Relaxed surfaces of Si2Mn7B6 (Pmmn)

Miller indices refer to the conventional cell with roughly a = 2.9 Å, b = 3.0 Å, c = 30.5 Å. A slab's termination, or an adsorbate's site, needn't be the most stable one. Unless it was free, the lattice is the bulk crystal's, which may come from another functional.

A (001) slab (24 B, 28 Mn and 8 Si atoms, net moment 34 μB), relaxed in r2SCAN with the first 44 atoms held:
60
Lattice="4.1744 0 0 0.0568 4.174 0 0 0 44.8149" pbc="T T F"
Mn 2.087 0 12.126
Mn 0.028 2.087 12.126
Si 0 0 13.508
Si 2.116 2.087 13.508
Mn 2.087 0 14.943
Mn 0.028 2.087 14.943
B 0 0 15.57
B 2.116 2.087 15.57
B 3.145 1.044 16.554
B 1.086 3.131 16.554
Mn 1.058 1.044 17.149
Mn 3.173 3.131 17.149
Mn 3.145 1.044 18.77
Mn 1.086 3.131 18.77
B 1.058 1.044 19.346
B 3.173 3.131 19.346
B 2.087 0 20.394
B 0.028 2.087 20.394
Mn 0 0 20.966
Mn 2.116 2.087 20.966
Mn 2.087 0 22.585
Mn 0.028 2.087 22.585
B 0 0 23.162
B 2.116 2.087 23.162
B 3.145 1.044 24.206
B 1.086 3.131 24.206
Mn 1.058 1.044 24.784
Mn 3.173 3.131 24.784
Mn 3.145 1.044 26.399
Mn 1.086 3.131 26.399
B 1.058 1.044 26.977
B 3.173 3.131 26.977
B 2.087 0 28.021
B 0.028 2.087 28.021
Mn 0 0 28.598
Mn 2.116 2.087 28.598
Mn 2.087 0 30.217
Mn 0.028 2.087 30.217
B 0 0 30.789
B 2.116 2.087 30.789
B 3.145 1.044 31.837
B 1.086 3.131 31.837
Mn 1.058 1.044 32.413
Mn 3.173 3.131 32.413
Si 2.087 0 7.36
Mn 0 0 8.559
Mn 2.116 2.087 8.559
Si 0.028 2.087 9.508
Si 2.087 0 9.683
Si 0 0 10.99
Si 2.116 2.087 10.99
Mn 3.143 1.041 34.037
Mn 1.088 3.133 34.037
B 1.064 1.037 34.613
B 3.167 3.137 34.613
B 2.087 0 35.636
B 0.028 2.087 35.566
Mn 0 0 36.306
Mn 2.116 2.087 36.306
Si 0.028 2.087 37.654

A (001) slab (12 B, 14 Mn and 4 Si atoms, net moment 18.8 μB), relaxed in r2SCAN:
30
Lattice="2.9316 0 0 0 2.9718 0 0 0 43.4305" pbc="T T F"
Si 0 0 7.135
Mn 1.466 1.486 8.269
Si 0 0 9.596
Mn 1.466 1.486 11.067
B 0 0 11.682
B 1.466 0 12.669
Mn 0 1.486 13.268
Mn 1.466 0 14.889
B 0 1.486 15.466
B 1.466 1.486 16.514
Mn 0 0 17.088
Mn 1.466 1.486 18.706
B 0 0 19.284
B 1.466 0 20.329
Mn 0 1.486 20.907
Mn 1.466 0 22.523
B 0 1.486 23.102
B 1.466 1.486 24.146
Mn 0 0 24.725
Mn 1.466 1.486 26.343
B 0 0 26.917
B 1.466 0 27.964
Mn 0 1.486 28.541
Mn 1.466 0 30.162
B 0 1.486 30.762
B 1.466 1.486 31.748
Mn 0 0 32.363
Si 1.466 1.486 33.834
Mn 0 0 35.161
Si 1.466 1.486 36.296

A (112) slab (60 B, 70 Mn and 20 Si atoms, net moment 101.8 μB), relaxed in r2SCAN with the first 56 atoms held:
150
Lattice="4.1744 0 0 -0.0568 30.8188 0 0 0 24.4832" pbc="T T F"
Si 0.114 2.024 10.35
Mn 2.172 17.258 10.326
Mn 2.201 3.446 10.544
Mn 0.085 18.861 10.545
B 0.114 4.067 10.629
B 2.172 19.428 10.622
B 1.143 12.765 10.765
Mn 3.23 13.337 10.843
Mn 1.143 14.938 11.062
B 3.23 15.51 11.14
B 2.201 8.847 11.282
B 0.085 24.208 11.276
Mn 0.114 9.413 11.36
Mn 2.172 24.829 11.36
Mn 2.201 11.017 11.579
Si 0.085 26.251 11.555
B 0.114 11.589 11.657
Mn 2.172 27.62 11.742
B 3.259 4.9 11.796
B 1.143 20.325 11.798
Mn 1.171 5.49 11.877
Mn 3.23 20.896 11.876
Si 0.085 28.72 11.892
Mn 3.259 7.096 12.096
Mn 1.143 22.502 12.096
Si 2.172 30.091 12.08
Mn 0.142 0.372 12.23
B 1.171 7.667 12.174
B 3.23 23.092 12.176
B 2.201 16.403 12.315
Si 2.229 1.741 12.417
Mn 0.114 16.975 12.393
Mn 0.142 3.163 12.612
Mn 2.201 18.579 12.613
B 2.229 3.784 12.697
B 0.114 19.146 12.69
B 3.259 12.482 12.832
Mn 1.171 13.055 12.911
Mn 3.259 14.655 13.129
B 1.171 15.227 13.208
B 0.142 8.564 13.35
B 2.201 23.925 13.343
Mn 2.229 9.131 13.427
Mn 0.114 24.546 13.428
Mn 0.142 10.734 13.647
Si 2.201 25.968 13.623
B 2.229 11.306 13.725
Mn 0.114 27.338 13.81
B 1.2 4.618 13.864
Mn 3.287 5.208 13.944
B 3.259 20.042 13.866
Mn 1.171 20.613 13.944
Si 2.201 28.437 13.96
Si 0.114 29.809 14.148
Mn 1.2 6.813 14.164
Mn 3.259 22.219 14.163
B 2.181 9.394 7.184
Mn 0.055 9.976 7.187
B 0.032 24.802 7.165
Mn 2.074 25.441 7.174
Mn 2.148 11.592 7.412
Si 0.012 26.854 7.408
Mn 1.078 6.058 7.635
B 0.087 12.142 7.564
B 3.189 5.513 7.689
B 1.11 20.886 7.703
Mn 3.167 21.424 7.672
Mn 2.115 28.053 7.746
Si 0.028 29.297 7.71
B 1.111 8.228 7.914
Mn 1.05 23.057 7.95
B 3.172 23.686 7.93
Si 2.116 30.624 7.862
Mn 3.188 7.663 8.003
Mn 0.085 0.993 8.2
B 2.16 17.013 8.224
Mn 0.046 17.525 8.19
Si 2.15 2.25 8.283
B 2.149 4.35 8.421
B 0.052 19.689 8.41
Mn 0.029 3.723 8.463
Mn 2.136 19.143 8.523
B 3.2 13.108 8.581
Mn 1.101 13.596 8.795
B 1.112 15.774 8.937
Mn 3.181 15.238 8.999
B 0.101 9.11 9.199
B 2.129 24.474 9.185
Mn 2.178 9.692 9.315
Mn 0.02 25.091 9.351
Mn 0.096 11.301 9.532
B 2.192 11.891 9.58
Si 2.107 26.557 9.572
B 1.145 5.151 9.69
B 3.211 20.583 9.71
Mn 0.048 27.903 9.72
Mn 3.211 5.776 9.811
Mn 1.115 21.171 9.808
Si 2.138 29.035 9.829
Mn 1.141 7.369 10.015
Mn 3.198 22.775 10.022
Si 0.052 30.354 10.011
B 3.232 7.944 10.106
B 1.112 23.363 10.106
Mn 2.197 0.647 10.191
B 0.101 16.668 10.223
Mn 2.263 0.097 14.254
B 3.277 7.404 14.263
B 1.161 22.843 14.279
Si 0.204 1.444 14.402
B 0.131 16.127 14.378
Mn 2.221 16.695 14.463
Mn 2.293 2.897 14.621
Mn 0.147 18.296 14.672
B 0.182 3.52 14.79
B 2.215 18.881 14.782
B 1.179 12.185 14.908
Mn 3.273 12.776 14.958
Mn 1.185 14.388 15.173
B 3.264 14.965 15.284
Mn 0.188 8.838 15.481
B 0.16 23.646 15.546
Mn 2.28 24.273 15.511
B 2.262 8.309 15.559
Mn 2.272 10.479 15.696
Si 0.159 25.743 15.701
Mn 2.223 27 15.787
B 0.17 10.968 15.907
B 3.316 4.314 16.046
Mn 1.262 4.928 16.015
Mn 3.302 20.326 15.993
B 1.199 19.744 16.061
Si 0.135 28.2 16.116
Mn 0.138 30.768 16.231
Mn 3.32 6.555 16.286
B 1.211 7.08 16.266
Mn 1.231 21.937 16.327
B 3.293 22.489 16.286
Si 2.224 29.522 16.257
Mn 0.165 16.409 16.469
Si 2.298 1.144 16.574
B 2.25 15.86 16.573
Mn 0.236 2.556 16.804
B 2.281 3.197 16.806
Mn 2.263 18.021 16.823
B 0.141 18.542 16.783
B 3.284 11.936 16.926
Mn 1.222 12.489 17.072
Mn 3.309 14.109 17.303
B 1.185 14.684 17.299

A (111) slab (60 B, 70 Mn and 20 Si atoms, net moment 100 μB), relaxed in r2SCAN:
150
Lattice="4.1744 0 0 2.0588 30.6061 0 0 0 24.3595" pbc="T T F"
B 4.248 17.503 7.2
Mn 2.127 18.078 7.158
Mn 4.212 19.704 7.273
B 1.085 6 7.407
Mn 3.145 6.599 7.357
B 2.152 20.266 7.386
Mn 1.075 8.217 7.501
B 3.195 8.795 7.61
B 4.199 25.12 7.708
Mn 2.085 25.755 7.664
Si 4.193 27.184 7.769
Mn 3.17 14.215 7.887
Si 4.206 29.628 7.921
Si 0.06 0.354 7.978
B 1.107 13.706 7.955
B 3.182 16.382 8.001
Mn 2.118 28.389 8.048
Mn 1.092 15.846 8.141
Mn 2.146 1.564 8.245
Si 4.211 2.822 8.242
Mn 2.094 4.3 8.317
B 4.209 4.931 8.253
B 5.262 21.297 8.328
B 2.135 9.822 8.549
Mn 3.17 21.801 8.52
B 3.165 24.006 8.497
Mn 5.236 23.459 8.573
Mn 4.212 10.322 8.737
B 4.23 12.511 8.732
Mn 2.122 11.98 8.832
B 2.171 17.361 9.235
Mn 4.252 17.941 9.306
B 3.205 5.833 9.449
Mn 2.161 19.56 9.409
B 4.256 20.149 9.416
Mn 1.097 6.455 9.52
Mn 3.202 8.068 9.628
B 1.122 8.664 9.64
B 2.141 24.922 9.72
Mn 4.198 25.573 9.858
B 3.217 13.486 9.963
Mn 1.117 14.077 10.043
Si 2.117 27.024 9.979
Mn 4.225 28.374 10.03
Si 2.139 29.506 10.05
Si 2.168 0.226 10.136
Mn 4.255 1.351 10.245
Mn 3.216 15.689 10.161
B 1.131 16.258 10.213
Si 2.162 2.717 10.335
Mn 4.257 4.196 10.415
B 2.164 4.802 10.446
B 3.213 21.104 10.539
Mn 5.298 21.691 10.551
Mn 3.202 23.295 10.666
B 5.29 23.895 10.72
B 4.256 9.616 10.759
Mn 2.166 10.198 10.783
Mn 4.252 11.81 10.888
B 2.17 12.388 10.945
B 4.269 17.235 11.33
Mn 2.183 17.805 11.375
Mn 4.267 19.42 11.478
B 2.179 19.991 11.515
B 1.141 5.723 11.558
Mn 3.216 6.312 11.598
Mn 1.138 7.93 11.703
B 3.222 8.505 11.738
B 4.274 24.801 11.854
Mn 2.187 25.415 11.871
Si 4.266 26.885 12.004
B 1.139 13.351 12.071
Mn 3.229 13.925 12.111
Mn 2.172 28.237 12.074
Si 4.259 29.359 12.137
Si 0.114 0.109 12.222
Mn 1.144 15.543 12.249
Mn 2.201 1.23 12.285
B 3.234 16.117 12.289
Si 4.282 2.583 12.356
Mn 2.186 4.053 12.489
B 4.273 4.667 12.505
B 5.325 20.963 12.622
Mn 3.236 21.538 12.656
B 2.194 9.477 12.845
Mn 5.331 23.156 12.762
B 3.232 23.744 12.801
Mn 4.28 10.048 12.882
Mn 2.191 11.663 12.984
B 4.279 12.233 13.029
B 2.204 17.08 13.415
Mn 4.295 17.658 13.472
B 3.257 5.573 13.639
Mn 2.207 19.269 13.577
B 4.292 19.851 13.6
Mn 1.171 6.173 13.693
Mn 3.25 7.777 13.808
B 1.16 8.363 13.821
B 2.21 24.665 13.914
Mn 4.291 25.271 13.945
Si 2.211 26.751 14.025
B 3.242 13.209 14.146
Mn 4.293 28.117 14.114
Mn 1.157 13.778 14.199
Si 2.205 29.242 14.224
Mn 0.148 1.094 14.33
Mn 3.256 15.391 14.317
Si 4.293 30.568 14.31
Si 2.256 2.444 14.38
B 1.156 15.982 14.397
Mn 4.349 3.895 14.501
B 2.232 4.545 14.639
B 3.251 20.804 14.72
Mn 5.346 21.4 14.732
Mn 3.276 23.012 14.839
B 4.292 9.318 14.943
B 5.343 23.635 14.911
Mn 2.213 9.908 14.95
Mn 4.295 11.527 15.053
B 2.202 12.107 15.124
Mn 2.251 17.488 15.527
B 4.318 16.957 15.628
Mn 4.335 19.146 15.623
Mn 3.312 6.009 15.787
Mn 1.204 7.666 15.839
B 2.239 19.645 15.81
B 1.208 5.462 15.862
B 3.286 8.171 16.031
Mn 2.279 25.168 16.042
B 4.339 24.537 16.106
Si 4.337 26.646 16.118
Mn 2.228 27.904 16.115
Mn 3.281 13.621 16.218
Mn 2.255 1.079 16.312
B 1.191 13.086 16.359
B 3.266 15.762 16.404
Si 4.313 29.114 16.382
Si 2.226 30.446 16.439
Mn 1.204 15.253 16.473
Si 0.18 2.284 16.59
Mn 2.288 3.713 16.696
B 4.348 4.347 16.651
B 5.353 20.672 16.75
Mn 3.298 21.251 16.859
B 2.222 9.202 16.973
Mn 5.402 22.868 17.002
B 3.288 23.468 16.952
Mn 4.336 9.763 17.086
Mn 2.246 11.39 17.201
B 4.299 11.964 17.16

A (110) slab (60 B, 70 Mn and 20 Si atoms, net moment 93.3 μB), relaxed in r2SCAN with the first 48 atoms held:
150
Lattice="4.1744 0 0 0 30.5349 0 0 0 24.7151" pbc="T T F"
Si 2.172 0.692 11.314
Mn 0.085 1.802 11.314
Si 2.172 3.184 11.314
Mn 0.085 4.619 11.314
B 2.172 5.246 11.314
B 0.085 10.07 11.314
Mn 2.172 10.642 11.314
Mn 0.085 12.26 11.314
B 2.172 12.838 11.314
B 0.085 17.697 11.314
Mn 2.172 18.274 11.314
Mn 0.085 19.893 11.314
B 2.172 20.465 11.314
B 0.085 25.289 11.314
Mn 2.172 25.916 11.314
Si 0.085 27.351 11.314
Mn 2.172 28.733 11.314
Si 0.085 29.843 11.314
B 1.143 6.23 12.358
Mn 3.23 6.825 12.358
Mn 1.143 8.446 12.358
B 3.23 9.022 12.358
B 1.143 13.882 12.358
Mn 3.23 14.46 12.358
Mn 1.143 16.075 12.358
B 3.23 16.653 12.358
B 1.143 21.513 12.358
Mn 3.23 22.089 12.358
Mn 1.143 23.71 12.358
B 3.23 24.305 12.358
Si 0.114 0.692 13.401
Mn 2.201 1.802 13.401
Si 0.114 3.184 13.401
Mn 2.201 4.619 13.401
B 0.114 5.246 13.401
B 2.201 10.07 13.401
Mn 0.114 10.642 13.401
Mn 2.201 12.26 13.401
B 0.114 12.838 13.401
B 2.201 17.697 13.401
Mn 0.114 18.274 13.401
Mn 2.201 19.893 13.401
B 0.114 20.465 13.401
B 2.201 25.289 13.401
Mn 0.114 25.916 13.401
Si 2.201 27.351 13.401
Mn 0.114 28.733 13.401
Si 2.201 29.843 13.401
Si 2.108 0.672 7.09
Si 2.096 3.139 7.101
Mn 4.161 4.581 7.066
Mn 2.118 10.653 7.105
Mn 0.034 12.287 7.105
Mn 2.074 25.953 7.07
Si 0.008 27.389 7.124
Si 0.021 29.864 7.085
B 2.103 5.21 7.157
B 0.058 10.082 7.178
B 2.156 12.86 7.185
B 0.03 25.321 7.159
Mn 0.021 1.907 7.285
Mn 2.109 28.636 7.282
B 1.07 6.264 8.029
B 3.167 8.986 8.047
Mn 3.141 6.809 8.141
B 1.09 13.925 8.063
Mn 1.081 16.098 8.119
Mn 3.168 22.06 8.13
B 3.168 24.314 8.062
Mn 1.075 8.47 8.201
Mn 3.175 14.45 8.243
B 3.194 16.6 8.227
B 1.104 21.542 8.223
Mn 1.05 23.711 8.177
B 2.143 17.732 9.094
B 0.052 20.42 9.085
Si 0.044 0.665 9.226
B 0.047 5.265 9.189
B 2.161 10.055 9.21
Mn 0.067 10.645 9.243
B 0.079 12.86 9.221
Mn 0.036 18.253 9.232
Mn 2.126 19.907 9.241
B 2.131 25.273 9.205
Si 2.131 29.874 9.229
Mn 2.13 1.797 9.268
Si 0.024 3.154 9.296
Mn 2.106 4.615 9.266
Mn 2.158 12.273 9.251
Mn 0.017 25.91 9.284
Si 2.107 27.383 9.295
Mn 0.042 28.745 9.268
Mn 1.105 6.828 10.246
Mn 3.203 8.437 10.239
B 1.131 16.676 10.248
B 3.196 6.225 10.257
B 1.118 9.024 10.266
B 3.214 13.89 10.277
Mn 1.124 14.462 10.268
Mn 3.205 16.078 10.28
B 3.213 21.488 10.251
Mn 1.118 22.089 10.268
Mn 3.199 23.704 10.266
B 1.112 24.298 10.266
Mn 1.178 6.824 14.445
Mn 3.252 8.446 14.43
Mn 1.169 14.457 14.435
Mn 3.251 16.073 14.446
B 1.161 16.643 14.438
B 3.256 21.517 14.445
B 3.243 6.216 14.466
B 1.161 9.042 14.46
B 3.242 13.862 14.465
Mn 1.169 22.1 14.454
Mn 3.267 23.714 14.454
B 1.157 24.331 14.475
Mn 0.128 1.877 15.386
Mn 2.214 28.657 15.388
Si 2.238 3.138 15.5
Mn 2.25 10.638 15.464
Mn 0.163 12.289 15.479
B 0.122 17.673 15.494
Mn 2.218 18.26 15.462
Mn 0.139 19.885 15.463
B 2.216 20.477 15.499
Si 0.152 27.401 15.507
Si 2.213 0.67 15.574
Mn 0.187 4.592 15.557
B 2.245 5.249 15.615
B 0.153 10.126 15.614
B 2.231 12.806 15.62
B 0.152 25.278 15.648
Mn 2.277 25.956 15.583
Si 0.125 29.872 15.576
B 1.224 6.276 16.544
B 3.273 9.048 16.492
B 1.181 13.938 16.488
Mn 1.199 16.085 16.472
Mn 3.311 22.062 16.491
B 3.333 24.181 16.541
Mn 3.33 6.85 16.603
Mn 1.22 8.469 16.577
Mn 3.293 14.438 16.597
Mn 1.257 23.701 16.627
B 3.285 16.61 16.653
B 1.213 21.521 16.657
B 2.22 17.675 17.53
B 0.139 20.465 17.536
Mn 0.169 18.249 17.609
Mn 2.263 19.882 17.612
